Relaxed structures: Ge/Si0.3125Ge0.6875 on Si0.1875Ge0.8125(001)

Each layer is strained to the substrate's lattice, and an alloy is one quasirandom cell.

A superlattice of the two layers (Ge82Si14), relaxed in r2SCAN:
96
Lattice="7.9323 0 0 0 7.9323 0 0 0 33.6913" pbc="T T T"
Ge 0 0.004 0.736
Ge 3.966 0.024 0.695
Ge 3.961 3.942 0.687
Ge 0.005 3.962 0.723
Ge 1.993 0.005 2.137
Ge 5.939 0.005 2.136
Ge 1.991 3.962 2.133
Ge 5.941 3.962 2.123
Ge 1.989 5.948 3.549
Ge 5.943 5.946 3.546
Ge 1.986 1.984 3.557
Ge 5.946 1.986 3.554
Ge 0 1.984 4.971
Ge 3.966 1.983 4.977
Ge 0 5.948 4.965
Ge 3.966 5.949 4.973
Ge 3.967 -0.001 6.393
Ge 0 3.968 6.39
Ge 3.966 3.967 6.393
Ge -0.001 7.931 6.389
Ge 1.983 0 7.811
Ge 5.95 -0.001 7.811
Ge 1.983 3.967 7.811
Ge 5.95 3.967 7.811
Ge 1.984 1.983 9.232
Ge 5.949 1.983 9.23
Ge 1.984 5.949 9.232
Ge 5.948 5.949 9.23
Ge 7.931 1.984 10.649
Ge 7.931 5.949 10.648
Ge 3.967 1.984 10.653
Ge 3.967 5.949 10.653
Ge 3.966 0 12.074
Ge 3.968 3.966 12.076
Ge 7.931 3.967 12.067
Ge 0 7.931 12.065
Ge 1.978 0 13.488
Ge 5.955 0 13.489
Ge 1.978 3.967 13.487
Ge 5.955 3.967 13.497
Ge 1.975 1.984 14.902
Ge 5.958 1.978 14.912
Ge 1.969 5.949 14.905
Ge 5.964 5.954 14.915
Ge 0.005 1.979 16.349
Ge 3.962 1.98 16.308
Ge 3.962 5.953 16.306
Ge 0.005 5.953 16.363
Si 0.026 0.01 17.735
Ge 3.939 0 17.731
Si 0 3.956 17.714
Ge 3.966 3.967 17.718
Si 1.958 0.009 19.094
Ge 5.975 0.007 19.097
Ge 1.951 3.958 19.103
Ge 5.981 3.959 19.107
Ge 1.998 1.951 20.511
Ge 5.933 1.978 20.536
Ge 1.968 5.982 20.474
Ge 5.964 5.955 20.508
Ge 0.004 1.952 21.94
Si 3.961 1.978 21.899
Ge 0.011 5.982 21.926
Ge 3.955 5.954 21.891
Ge 3.96 0.028 23.292
Ge 3.955 3.939 23.285
Ge 0.01 3.977 23.312
Si 0.005 7.924 23.318
Ge 1.955 0.003 24.712
Ge 1.983 3.963 24.736
Ge 5.947 3.99 24.71
Ge 5.975 7.907 24.687
Si 1.947 1.978 26.09
Ge 5.988 1.974 26.095
Si 2.001 5.954 26.083
Si 5.933 5.958 26.088
Ge 3.936 1.973 27.424
Si 3.962 5.96 27.401
Si 0.032 1.979 27.476
Ge 0.006 5.953 27.453
Si 0.031 0.024 28.823
Si 0.006 3.941 28.8
Ge 3.962 3.998 28.786
Ge 3.935 7.9 28.816
Si 1.961 0 30.188
Ge 5.973 0.006 30.179
Ge 1.959 3.966 30.187
Ge 5.975 3.96 30.178
Ge 2.01 1.955 31.589
Ge 5.921 1.982 31.612
Ge 5.964 5.949 31.587
Ge 1.968 5.976 31.572
Ge 0.004 1.978 32.998
Si 3.961 1.978 32.991
Ge 0.004 5.955 33.013
Ge 3.962 5.953 32.981
